Relaxed structures: amorphous Si49B21Al15Zn15 oxide

A learned potential made each cell by melting and quenching, and DFT then relaxed it at 0 K.

A cell of the glass, with its volume free (Al6B8O63Si18Zn6), relaxed in r2SCAN+rVV10:
101
Lattice="11.5407 0 0 0 11.5407 0 0 0 11.5407" pbc="T T T"
O 3.079 5.607 0.118
O 9.592 9.416 0.248
O 1.981 8.076 0.313
B 1.056 9.085 0.393
O 4.374 1.795 0.627
O 0.573 5.873 0.698
O 10.953 0.104 0.794
B 1.495 2.534 0.895
Si 2.03 6.591 0.944
O 0.205 2.823 0.995
O 6.932 10.891 1.197
Si 10.473 10.211 1.376
O 0.29 9.262 1.525
B 3.569 1.492 1.691
O 9.485 2.827 1.676
O 2.186 1.769 1.836
B 10.741 3.211 1.879
Zn 5.903 0.503 2.125
O 2.489 6.632 2.469
O 4.122 0.786 2.732
O 9.698 10.413 2.766
Zn 8.393 2.377 3.039
O 11.208 3.959 2.96
O 2.977 4.099 3.145
Zn 1.524 3.106 3.502
Si 3.194 5.635 3.544
O 6.933 1.375 3.57
O 4.797 5.903 3.589
O 8.052 8.898 4.136
Si 9.099 10.097 4.229
Zn 3.813 0.291 4.542
B 7.058 0.436 4.584
Al 10.673 3.773 4.625
O 6.918 6.986 4.643
O 8.957 3.388 4.662
O 0.286 11.356 4.739
O 0.285 2.407 4.791
O 8.294 11.406 4.822
Si 5.779 5.892 4.877
O 6.523 4.45 5.001
O 2.572 6.05 4.989
B 7.132 8.292 4.957
O 10.351 9.591 5.148
B 0.097 10.033 5.102
O 5.885 0.073 5.216
O 1.179 9.247 5.362
O 3.821 10.06 5.466
Si 0.777 1.082 5.591
O 2.412 1.158 5.578
Si 7.867 3.972 5.784
O 11.06 4.903 5.831
O 6.483 8.932 5.953
O 4.888 6.203 6.201
Si 2.508 9.433 6.281
Al 5.447 10.231 6.287
O 8.547 5.303 6.438
Si 3.275 6.408 6.416
O 7.574 2.796 6.819
O 2.973 7.968 6.802
O 0.036 1.093 7.036
Si 10.081 5.412 6.996
O 4.233 2.714 7.194
Zn 3.193 1.009 7.413
O 2.216 10.577 7.411
O 2.799 5.368 7.533
O 10.492 6.884 7.475
Zn 5.999 2.697 7.709
O 5.126 10.839 7.888
Al 3.074 3.745 7.979
O 1.745 2.603 8.163
O 10.113 4.362 8.236
O 0.481 8.872 8.433
Si 0.509 1.633 8.496
Si 10.835 7.85 8.729
Al 1.628 10.033 9.091
O 9.432 8.521 9.191
O 3.725 0.92 9.346
O 0.975 0.336 9.401
Si 4.398 10.924 9.352
O 10.89 2.243 9.454
Si 9.873 3.521 9.577
O 3.286 9.836 9.647
O 6.064 2.45 9.746
O 3.731 3.785 9.718
O 9.962 11.023 9.746
O 8.358 3.034 9.807
O 1.248 4.879 9.915
O 11.205 6.938 10.028
B 7.371 2.159 10.161
Si 9.161 9.721 10.226
O 7.572 9.98 10.256
Al 4.414 2.151 10.408
O 5.373 11.149 10.618
Si 2.575 4.418 10.698
Si 11.537 5.568 10.742
Al 11.347 11.411 10.671
O 10.311 4.514 10.792
O 7.607 1.04 10.877
O 0.889 9.93 10.853
Si 6.891 11.119 11.162
O 2.236 2.991 11.401

A cell of the glass, with its volume free (Al6B8O64Si19Zn5), relaxed in r2SCAN+rVV10:
102
Lattice="11.0594 0 0 0 11.0594 0 0 0 11.0594" pbc="T T T"
O 2.216 6.878 0.076
Si 4.862 0.542 0.215
B 1.812 5.584 0.166
O 6.825 3.741 0.296
O 2.646 9.116 0.32
O 8.024 6.67 0.399
B 9.329 7.084 0.429
O 0.888 0.105 0.549
Si 7.321 2.145 0.563
B 2.961 7.825 0.733
O 3.42 0.567 0.866
O 5.876 1.52 0.983
Si 2.228 10.483 1.062
O 0.596 2.863 1.164
Al 7.124 5.405 1.225
O 1.824 4.931 1.357
O 10.117 6.838 1.523
O 8.468 2.27 1.63
O 3.927 7.542 1.623
B 1.514 3.64 1.755
O 8.739 5.044 2.258
B 9.637 6.095 2.556
O 6.042 5.573 2.709
O 2.324 10.099 2.659
O 2.226 3.248 2.88
Al 8.806 3.373 2.923
Al 4.869 7.162 2.978
O 5.829 8.432 3.636
O 7.245 10.71 3.558
O 9.432 0.54 3.651
O 0.948 0.891 3.735
O 3.544 1.137 3.816
O 7.315 3.456 3.815
O 9.985 6.399 3.837
Si 2.332 0.063 3.889
O 10.205 3.028 3.88
O 4.654 3.545 3.88
Si 6.035 4.367 3.901
Si 3.249 2.732 3.978
O 8.376 8.427 4.075
B 8.161 0.453 4.178
Si 10.624 1.524 4.216
O 4.029 6.473 4.333
Si 6.986 9.279 4.327
Si 9.522 7.609 4.832
O 2.354 10.319 5.305
O 7.887 1.051 5.392
O 6.103 5.183 5.374
O 10.676 8.598 5.429
O 2.545 2.817 5.468
Si 4.632 5.956 5.691
O 10.662 1.262 5.85
O 6.883 9.674 5.905
Zn 10.792 10.436 5.903
O 8.895 6.833 6.127
O 3.784 4.814 6.377
Zn 9.101 2.1 6.604
Al 7.004 0.173 6.753
Si 2.796 3.652 6.82
O 5.715 1.441 6.944
O 4.994 7.001 6.853
Si 2.443 10.083 6.915
Zn 6.953 4.858 7.186
O 3.104 8.669 7.301
O 8.7 3.781 7.446
B 8.573 7.23 7.385
Zn 0.253 8.167 7.362
O 0.902 9.99 7.429
O 1.502 4.291 7.529
O 3.322 0.184 7.604
O 8.431 0.692 7.873
Si 4.794 0.703 8.011
O 3.572 2.803 7.99
O 7.654 6.499 8.044
Si 3.954 7.492 8.011
O 9.225 8.354 7.957
O 0.296 6.532 8.115
O 5.825 10.499 8.256
O 2.953 6.32 8.443
Si 1.485 5.588 8.552
B 9.072 4.166 8.65
O 6.044 4.359 8.784
O 4.888 7.951 9.236
Si 9.011 0.799 9.419
Si 8.98 8.834 9.53
O 4.548 1.264 9.649
Si 3.385 2.573 9.585
Al 5.829 9.364 9.572
O 10.287 1.69 9.742
Zn 6.796 6.773 9.738
O 9.282 4.588 9.781
O 7.399 8.686 9.769
O 9.415 10.332 9.792
O 1.976 2.092 9.971
O 1.41 4.97 10.057
O 7.723 1.365 10.269
Si 5.608 4.366 10.292
O 4.168 3.643 10.524
O 9.825 7.861 10.49
Al 0.563 1.695 10.917
O 5.727 5.799 11.049
O 5.44 10.174 11.005

A cell of the glass, with its volume free (Al5B7O60Si18Zn6), relaxed in r2SCAN+rVV10:
96
Lattice="10.6888 0 0 0 10.6888 0 0 0 10.6888" pbc="T T T"
O 3.023 6.025 0.011
O 1.013 3.831 0.144
Zn 6.122 5.949 0.158
B 7.98 8.131 0.189
Si 5.087 1.074 0.331
O 10.579 9.493 0.303
B 9.539 6.311 0.43
O 10.377 1.475 0.523
O 5.773 10.348 0.483
Si 3.547 7.426 0.629
O 6.219 2.31 0.814
O 3.689 1.37 1.029
Si 10.682 0.091 1.318
O 5.044 7.297 1.28
O 9.566 5.353 1.354
O 7.806 8.421 1.433
O 5.478 4.742 1.597
O 2.393 7.878 1.694
O 1.5 0.233 1.84
Zn 6.154 9.134 1.954
Si 6.204 3.402 2.099
Si 2.909 0.74 2.321
B 10.567 4.977 2.253
O 1.031 5.702 2.314
O 7.737 3.716 2.395
O 9.728 10.584 2.576
Si 1.844 6.975 2.946
O 3.739 10.157 2.855
Zn 4.932 6.133 2.984
O 10.293 3.932 3.064
O 5.475 2.637 3.306
O 2.967 1.879 3.484
Si 8.815 3.437 3.564
O 3.145 6.456 3.757
O 5.878 9.115 3.792
O 8.721 1.887 3.88
O 0.847 7.841 3.88
Si 9.473 0.464 4.103
O 6.302 6.275 4.228
Si 4.554 9.844 4.245
Si 4.347 2.088 4.332
O 0.151 0.785 4.905
O 8.445 4.327 4.853
O 8.496 10.144 4.853
O 4.777 0.648 4.961
O 3.64 9.078 5.338
B 6.001 6.829 5.382
Si 0.274 7.897 5.43
O 4.187 3.121 5.525
O 9.412 7.588 5.543
Zn 3.126 7.17 5.648
Al 8.149 8.772 5.824
O 1.202 6.695 6.126
O 6.693 7.806 6.125
O 4.876 6.55 6.192
O 0.77 9.177 6.225
Si 8.751 4.288 6.422
Al 0.541 0.162 6.476
O 2.419 4.621 6.583
O 10.303 4.697 6.673
O 8.53 2.767 6.94
Si 3.704 3.71 6.935
Zn 3.703 10.152 6.974
Si 1.04 5.356 7.059
O 7.611 5.181 7.185
O 2.15 0.611 7.27
Al 5.306 7.815 7.499
O 8.117 9.4 7.494
O 5.027 4.315 7.637
O 10.079 0.694 7.671
O 3.45 7.87 7.811
O 5.316 9.58 7.803
O 3.152 2.631 7.999
Si 9.13 1.868 8.147
B 2.272 1.628 8.227
Si 6.325 5.126 8.167
O 1.135 5.583 8.616
B 8.607 8.865 8.591
O 9.832 8.293 8.721
O 5.949 6.606 8.76
O 7.805 1.422 9.039
B 2.947 8.248 8.995
Zn 6.484 10.395 9.026
O 9.954 2.913 9.105
O 1.61 8.463 9.175
O 1.545 1.603 9.374
O 5.228 1.512 9.453
O 6.733 4.286 9.538
Al 6.645 2.56 9.709
O 7.802 8.953 9.753
Si 0.221 8.358 9.904
O 3.745 8.481 10.099
Si 0.421 2.492 10.172
Al 1.464 5.41 10.284
O 8.367 6.763 10.558
O 0.104 6.834 10.676

A cell of the glass, with its volume free (Al6B8O62Si18Zn5), relaxed in r2SCAN+rVV10:
99
Lattice="10.8862 0 0 0 10.8862 0 0 0 10.8862" pbc="T T T"
O 1.72 1.138 0.144
O 2.167 8.542 0.229
Al 0.462 8.868 0.324
Si 6.977 7.816 0.607
O 10.359 7.496 0.673
O 5.712 6.836 0.946
O 6.557 9.331 1.022
O 1.883 3.34 1.437
Si 1.325 1.816 1.557
O 3.609 5.345 1.562
O 8.155 7.249 1.56
O 10.587 1.686 1.686
Al 6.124 2.364 1.664
B 9.514 7.3 1.687
O 10.826 9.878 1.719
O 8.415 0.134 1.829
O 4.415 2.786 2.088
Si 4.765 6.334 2.146
Si 9.963 0.285 2.184
Si 3.209 3.899 2.191
Si 7 10.319 2.206
O 7.455 3.212 2.304
O 3.708 9.901 2.316
O 6.001 0.71 2.371
Zn 3.971 0.828 2.386
O 2.054 1.131 2.873
O 9.232 4.686 3.01
O 9.967 7.258 3.046
B 8.099 4.018 3.103
O 4.269 7.528 3.144
O 5.518 5.342 3.196
O 1.763 8.12 3.244
Si 3.257 8.797 3.315
Zn 10.782 9.041 3.525
O 7.214 9.36 3.514
O 2.782 4.083 3.749
O 10.213 0.136 3.811
Al 9.795 5.864 4.137
O 7.17 7.02 4.184
O 0.362 2.888 4.306
O 7.405 4.311 4.445
O 0.704 5.474 4.441
B 6.842 8.348 4.358
Si 6.335 5.642 4.553
Al 1.396 7.074 4.609
Si 1.446 3.988 4.655
Zn 2.175 0.602 4.817
Al 10.25 1.569 4.859
O 8.631 2.109 4.899
O 3.157 9.524 4.913
O 0.103 8.157 5.297
Si 7.451 2.961 5.516
O 6.149 8.667 5.493
O 5.996 2.382 5.591
O 2.667 7.12 5.733
O 3.342 1.719 5.806
O 9.337 5.921 5.805
O 5.679 5.521 5.967
O 0.505 0.887 6.079
O 2.002 3.758 6.18
Si 2.955 8.586 6.323
O 7.889 10.553 6.287
B 2.987 2.854 6.493
Si 6.388 9.845 6.567
O 5.18 10.807 6.729
Al 5.061 1.671 6.915
O 7.964 3.646 6.916
Si 0.144 8.534 6.899
O 1.616 9.173 7.103
B 8.494 9.72 7.183
O 9.811 9.526 7.306
B 0.333 1.342 7.381
Si 9.581 6.101 7.386
O 4.139 8.526 7.381
O 10.088 2.121 7.556
O 3.831 2.988 7.568
Zn 6.603 5.324 7.596
O 10.79 7.148 7.692
O 7.39 9.034 7.82
O 8.165 6.656 7.996
Si 9.117 3.308 8.064
O 9.942 4.702 8.134
O 6.16 1.757 8.281
O 1.203 1.09 8.384
O 5.969 7.128 8.432
Zn 4.117 4.551 8.568
O 3.482 6.242 8.66
Si 4.406 7.53 8.665
B 7.279 7.629 8.674
O 5.983 4.275 9.088
Si 6.611 2.776 9.416
O 8.274 2.947 9.374
O 2.869 10.272 9.588
Si 1.458 0.185 9.724
O 0.231 10.052 9.928
O 7.558 7.887 10.001
O 4.266 8.434 9.991
B 3.078 9.088 10.285
O 6.17 2.306 10.866

A cell of the glass, with its volume free (Al6B8O63Si18Zn6), relaxed in r2SCAN+rVV10:
101
Lattice="11.2252 0 0 0 11.2252 0 0 0 11.2252" pbc="T T T"
Al 5.191 0.039 0.045
Al 0.709 8.647 0.102
O 0.682 10.425 0.101
O 8.859 5.06 0.23
B 7.754 10.157 0.207
Si 5.142 5.913 0.519
Si 8.11 6.499 0.461
O 10.472 3.406 0.582
B 10.1 4.71 0.706
O 6.629 6.29 1.015
O 2.92 1.12 1.316
O 6.552 3.177 1.296
O 10.936 5.612 1.291
Al 1.565 0.054 1.355
O 8.005 10.159 1.517
O 4.175 5.364 1.631
O 8.968 7.302 1.57
Zn 0.762 3.099 1.739
O 5.332 0.179 1.838
O 0.225 8.166 1.767
Si 10.429 6.915 2.143
O 0.423 1.149 2.196
Si 4.077 1.026 2.449
O 2.097 9.925 2.372
O 2.043 4.078 2.479
O 2.184 6.783 2.616
Si 2.924 5.364 2.71
Si 6.107 3.037 2.831
Zn 6.667 10.171 2.804
O 4.601 2.45 2.969
Al 1.589 8.295 3.115
B 0.131 1.132 3.55
B 2.986 10.14 3.481
O 7.117 2.011 3.634
O 6.172 4.468 3.554
O 3.509 0.133 3.71
O 10.392 6.565 3.668
O 11.22 2.368 4.147
O 3.672 5.304 4.148
O 3.035 8.99 4.179
O 0.063 11.185 4.209
O 5.885 9.456 4.264
Si 5.222 5.33 4.566
O 5.793 6.821 4.587
O 0.587 8.622 4.554
O 8.885 3.715 4.699
Si 7.868 2.421 5.014
B 10.512 6.412 5.046
Si 11.048 9.914 5.192
Si 10.136 2.815 5.292
Si 5.898 8.272 5.337
O 9.151 1.499 5.513
O 0.365 5.623 5.451
O 9.557 9.673 5.591
O 9.648 6.925 5.904
Zn 2.301 8.658 5.914
O 5.261 4.575 5.982
O 4.36 2.027 6.311
O 6.878 2.555 6.251
O 4.545 8.312 6.344
O 7.135 8.28 6.33
Al 8.829 8.341 6.48
O 0.866 10.169 6.495
O 2.568 0.499 6.613
O 10.739 3.463 6.623
Si 5.468 3.172 6.736
Si 0.446 4.824 6.872
B 1.349 0.118 7.078
B 3.347 1.558 7.067
O 1.919 4.125 7.081
O 2.4 7.603 7.494
Si 4.047 7.674 7.757
O 0.568 0.713 8.022
O 0.083 5.648 8.193
O 4.699 6.312 8.231
O 9.227 8.603 8.159
O 3.029 2.075 8.287
O 5.39 3.502 8.285
Si 2.188 3.44 8.539
B 0.158 1.708 8.887
Zn 1.072 7.083 8.853
O 4.208 8.777 8.936
Al 4.585 4.812 9.035
O 0.779 2.876 9.172
O 2.93 4.475 9.492
O 10.243 1.421 9.612
Si 9.236 8.352 9.696
O 7.442 2.887 10.063
O 10.795 8.01 10.151
O 8.154 7.291 10.278
Zn 10.331 10.997 10.427
Zn 9.177 2.784 10.494
O 2.156 8.086 10.521
Si 3.755 8.556 10.472
O 8.926 9.749 10.581
O 5.396 4.615 10.666
O 6.673 10.512 10.741
O 5.128 1.744 10.796
Si 6.132 2.986 10.945
O 4.556 7.237 11.034
O 3.964 9.973 11.189

A cell of the glass, with its volume free (Al4B8O62Si19Zn6), relaxed in r2SCAN+rVV10:
99
Lattice="11.0755 0 0 0 11.0755 0 0 0 11.0755" pbc="T T T"
O 5.505 4.316 0.111
O 8.621 11.031 0.105
Zn 10.949 5.976 0.168
O 0.083 4.04 0.291
O 1.536 6.865 0.838
O 4.887 8.621 0.78
O 6.651 1.417 0.889
O 2.973 4.475 0.9
O 9.394 6.74 0.886
O 11.033 10.886 1.058
O 9.692 2.11 1.165
Si 9.58 0.484 1.312
Si 4.491 4.126 1.345
Zn 1.471 3.491 1.631
B 1.247 7.779 1.823
O 4.659 11.07 1.802
O 4.535 2.588 1.884
Si 5.525 1.326 2.023
Si 5.074 9.525 2.111
O 2.028 8.874 2.156
Si 9.69 7.076 2.406
O 6.639 9.526 2.5
O 5.073 5.046 2.555
O 0.112 7.669 2.589
O 9.056 0.17 2.764
O 8.654 8.109 3.117
O 1.5 2.428 3.153
O 7.121 3.453 3.421
O 9.598 5.752 3.389
O 4.206 9.074 3.379
O 6.329 1.24 3.475
Si 2.637 9.451 3.554
O 2.506 11.072 3.698
Si 6.068 4.67 3.762
Si 7.399 8.862 3.759
B 7.184 2.198 3.908
O 7.068 5.853 4.122
Si 2.349 1.542 4.168
Al 8.971 0.242 4.444
O 3.758 2.3 4.591
Si 8.598 5.904 4.643
O 6.409 8.174 4.815
O 8.189 1.873 4.872
O 2.108 8.712 4.886
O 7.921 10.013 4.905
O 5.208 4.163 5.033
O 10.431 0.227 5.303
B 4.151 3.375 5.381
O 1.72 1.381 5.731
O 8.823 4.658 5.734
O 8.94 7.055 5.718
Al 8.938 2.977 6.146
O 3.293 6.593 6.203
Al 6.806 9.199 6.155
Si 0.203 1.1 6.297
Si 2.398 7.912 6.266
O 5.518 10.366 6.419
O 10.634 2.603 6.465
O 3.571 3.613 6.6
O 0.958 7.557 6.981
Al 9.201 5.966 7.073
B 4.688 10.849 7.233
Zn 3.002 1.977 7.342
O 3.103 8.981 7.336
Zn 3.633 5.364 7.591
O 10.785 5.488 7.603
O 8.24 3.006 7.677
O 7.335 8.799 7.701
O 0.307 0.414 7.767
Zn 0.604 3.843 7.94
O 3.993 0.525 7.96
Si 0.925 6.611 8.314
O 8.207 6.377 8.405
B 3.236 8.484 8.623
O 1.698 2.406 8.677
O 1.812 5.265 8.745
Si 7.83 7.857 8.898
O 6.276 4.003 8.999
Si 0.708 1.205 9.133
Si 7.6 3.07 9.125
O 2.364 7.559 9.131
O 4.333 8.91 9.31
O 4.401 5.425 9.391
O 7.237 1.523 9.476
O 10.941 7.082 9.519
O 9.133 8.636 9.539
O 10.504 1.994 9.741
B 5.393 4.611 9.85
B 10.395 8.335 9.867
O 6.65 7.806 10.029
O 1.288 0.16 10.207
O 8.65 3.657 10.261
Si 5.523 8.904 10.384
O 6.179 10.386 10.364
Zn 2.804 6.024 10.532
O 0.166 9.184 10.496
Si 7.171 0.514 10.723
Si 9.976 2.997 10.923
B 0.462 10.416 10.963
